Relaxed structures: Pm-3m Ba3SnO(110) on Fm-3m Li3Sb(110)

3 cells of Ba3SnO(110) on 4 of Li3Sb(110), with [1-11] along [1-10]; the film is strained by −2.0% and −2.0% in the plane and +1.4% along its normal. The learned potential PET-MAD placed the film on the substrate, for up to three pairs of terminations. DFT then relaxed up to 6 Å on each side of the interface, with the rest of the substrate held and the rest of the film rigid, and the same atoms of each slab alone.

The interface (27 Ba, 120 Li, 9 O, 40 Sb and 9 Sn atoms), relaxed in r2SCAN+rVV10:
205
Lattice="9.2287 0 0 0 13.0514 0 0 0 48" pbc="T T F"
Sb 2.312 0.004 6.838
Sb 6.927 0.004 6.838
Li 0.006 1.407 6.778
Li 4.62 1.407 6.778
Li 0.007 5.12 6.785
Li 4.621 5.12 6.785
Sb 2.312 6.53 6.838
Sb 6.927 6.53 6.838
Li 0.006 7.933 6.778
Li 4.62 7.933 6.778
Li 0.007 11.645 6.785
Li 4.621 11.645 6.785
Li 2.314 3.261 7.108
Li 6.929 3.261 7.108
Li 2.314 9.786 7.108
Li 6.929 9.786 7.108
Sb 0.001 3.265 9.012
Sb 4.616 3.265 9.012
Sb 0.001 9.79 9.012
Sb 4.616 9.79 9.012
Li 4.611 0 9.12
Li 9.226 0 9.12
Li 2.308 1.572 9.139
Li 6.923 1.572 9.139
Li 2.308 4.956 9.137
Li 6.922 4.956 9.137
Li 4.611 6.526 9.12
Li 9.226 6.526 9.12
Li 2.308 8.098 9.139
Li 6.923 8.098 9.139
Li 2.308 11.481 9.137
Li 6.922 11.481 9.137
Sb 2.307 0 11.403
Sb 6.921 0 11.403
Li 0 1.631 11.403
Li 4.614 1.631 11.403
Li 2.307 3.263 11.403
Li 6.921 3.263 11.403
Li 0 4.894 11.403
Li 4.614 4.894 11.403
Sb 2.307 6.526 11.403
Sb 6.921 6.526 11.403
Li 0 8.157 11.403
Li 4.614 8.157 11.403
Li 2.307 9.789 11.403
Li 6.921 9.789 11.403
Li 0 11.42 11.403
Li 4.614 11.42 11.403
Li 0 0 13.711
Li 4.614 0 13.711
Li 2.307 1.631 13.711
Li 6.921 1.631 13.711
Sb 0 3.263 13.711
Sb 4.614 3.263 13.711
Li 2.307 4.894 13.711
Li 6.921 4.894 13.711
Li 0 6.526 13.711
Li 4.614 6.526 13.711
Li 2.307 8.157 13.711
Li 6.921 8.157 13.711
Sb 0 9.789 13.711
Sb 4.614 9.789 13.711
Li 2.307 11.42 13.711
Li 6.921 11.42 13.711
Sb 2.307 0 16.018
Sb 6.921 0 16.018
Li 0 1.631 16.018
Li 4.614 1.631 16.018
Li 2.307 3.263 16.018
Li 6.921 3.263 16.018
Li 0 4.894 16.018
Li 4.614 4.894 16.018
Sb 2.307 6.526 16.018
Sb 6.921 6.526 16.018
Li 0 8.157 16.018
Li 4.614 8.157 16.018
Li 2.307 9.789 16.018
Li 6.921 9.789 16.018
Li 0 11.42 16.018
Li 4.614 11.42 16.018
Li 0 0 18.325
Li 4.614 0 18.325
Li 2.307 1.631 18.325
Li 6.921 1.631 18.325
Sb 0 3.263 18.325
Sb 4.614 3.263 18.325
Li 2.307 4.894 18.325
Li 6.921 4.894 18.325
Li 0 6.526 18.325
Li 4.614 6.526 18.325
Li 2.307 8.157 18.325
Li 6.921 8.157 18.325
Sb 0 9.789 18.325
Sb 4.614 9.789 18.325
Li 2.307 11.42 18.325
Li 6.921 11.42 18.325
Sb 2.307 0 20.632
Sb 6.921 0 20.632
Li 0 1.631 20.632
Li 4.614 1.631 20.632
Li 2.307 3.263 20.632
Li 6.921 3.263 20.632
Li 0 4.894 20.632
Li 4.614 4.894 20.632
Sb 2.307 6.526 20.632
Sb 6.921 6.526 20.632
Li 0 8.157 20.632
Li 4.614 8.157 20.632
Li 2.307 9.789 20.632
Li 6.921 9.789 20.632
Li 0 11.42 20.632
Li 4.614 11.42 20.632
Li 0 0 22.939
Li 4.614 0 22.939
Li 2.307 1.631 22.939
Li 6.921 1.631 22.939
Sb 0 3.263 22.939
Sb 4.614 3.263 22.939
Li 2.307 4.894 22.939
Li 6.921 4.894 22.939
Li 0 6.526 22.939
Li 4.614 6.526 22.939
Li 2.307 8.157 22.939
Li 6.921 8.157 22.939
Sb 0 9.789 22.939
Sb 4.614 9.789 22.939
Li 2.307 11.42 22.939
Li 6.921 11.42 22.939
Li 6.934 3.377 25.052
Li 4.621 11.381 25.14
Li 2.333 3.2 25.236
Li 0.034 4.76 25.238
Li 4.9 8.28 25.194
Li 2.5 9.55 25.203
Li 0.067 11.368 25.213
Sb 2.325 0.025 25.253
Sb 6.941 0.038 25.257
Li 0.01 1.663 25.288
Li 4.634 1.661 25.276
Li 4.596 4.832 25.272
Sb 6.943 6.44 25.299
Li 9.034 8.402 25.285
Sb 2.295 6.55 25.379
Li 6.943 10.67 26.471
Li 9.185 6.539 27.082
Li 6.915 1.899 27.181
Li 4.58 6.573 27.306
Li 2.248 11.301 27.324
Li 4.695 12.832 27.416
Li 6.92 4.725 27.52
Sb 4.571 9.777 27.461
Li 9.023 12.892 27.521
Li 2.308 1.681 27.56
Sb 4.609 3.254 27.645
Li 2.3 4.665 27.593
Li 6.892 8.219 27.632
Sb 9.208 3.212 27.681
Li 2.257 8.258 27.794
Sb 9.17 9.829 27.898
Li 6.367 10.865 29.409
Ba 6.398 1.882 30.459
Ba 9.195 5.934 30.506
Ba 2.997 10.456 30.504
Ba 2.587 1.272 31.424
Ba 5.45 5.426 31.451
Ba 8.788 9.685 31.658
O 4.521 2.971 31.982
O 7.497 7.218 32.011
O 1.362 11.655 32.087
Sn 5.821 11.836 32.075
Sn 2.614 7.47 32.233
Sn 8.883 3.159 32.433
Ba 5.827 8.498 33.793
Ba 8.962 12.89 33.817
Ba 5.757 2.053 34.031
Ba 2.771 4.176 33.954
Ba 8.761 6.369 34.068
Ba 2.714 10.835 34.06
Sn 2.802 0.883 35.949
O 7.423 0.89 35.95
Ba 8.964 3.059 35.947
O 1.271 5.24 35.95
Sn 5.878 5.234 35.949
Ba 2.812 7.409 35.947
O 4.347 9.591 35.95
Sn 8.954 9.584 35.949
Ba 5.888 11.76 35.947
Ba 5.734 2.08 37.719
Ba 8.81 6.431 37.719
Ba 2.658 10.781 37.719
Ba 2.74 4.197 38.049
Ba 5.816 8.547 38.049
Ba 8.892 12.898 38.049
Sn 8.891 3.109 39.651
Sn 2.738 7.459 39.651
Sn 5.815 11.81 39.651
O 4.622 2.872 39.921
O 7.698 7.222 39.921
O 1.546 11.573 39.921
Ba 2.657 0.991 40.112
Ba 5.733 5.341 40.112
Ba 8.809 9.691 40.112
Ba 6.313 1.669 41.367
Ba 0.161 6.019 41.367
Ba 3.237 10.37 41.367

The strained slab of Pm-3m Ba3SnO(110) alone (27 Ba, 9 O and 9 Sn atoms), relaxed in r2SCAN+rVV10:
45
Lattice="9.2287 0 0 0 13.0514 0 0 0 24" pbc="T T F"
Ba 6.328 1.65 6.551
Ba 0.172 6.002 6.552
Ba 3.245 10.355 6.554
Ba 2.618 1.009 7.874
Ba 5.689 5.355 7.87
Ba 8.765 9.706 7.871
O 4.639 2.846 7.995
O 7.711 7.198 7.998
O 1.556 11.55 8.001
Sn 8.877 3.113 8.345
Sn 2.722 7.463 8.346
Sn 5.798 11.813 8.345
Ba 2.747 4.179 10.025
Ba 5.824 8.527 10.019
Ba 8.903 12.876 10.016
Ba 5.757 2.05 10.165
Ba 8.829 6.401 10.165
Ba 2.678 10.75 10.167
Sn 2.801 0.873 12.02
O 7.423 0.879 12.021
Ba 8.963 3.048 12.018
O 1.27 5.23 12.021
Sn 5.877 5.223 12.02
Ba 2.811 7.399 12.018
O 4.346 9.58 12.021
Sn 8.953 9.574 12.02
Ba 5.887 11.749 12.018
Ba 5.733 2.07 13.79
Ba 8.809 6.42 13.79
Ba 2.657 10.771 13.79
Ba 2.739 4.186 14.121
Ba 5.815 8.537 14.121
Ba 8.891 12.887 14.121
Sn 8.89 3.099 15.722
Sn 2.737 7.449 15.722
Sn 5.814 11.799 15.722
O 4.621 2.861 15.992
O 7.697 7.212 15.992
O 1.545 11.562 15.992
Ba 2.656 0.98 16.183
Ba 5.732 5.331 16.183
Ba 8.808 9.681 16.183
Ba 6.312 1.658 17.438
Ba 0.16 6.009 17.438
Ba 3.236 10.359 17.438
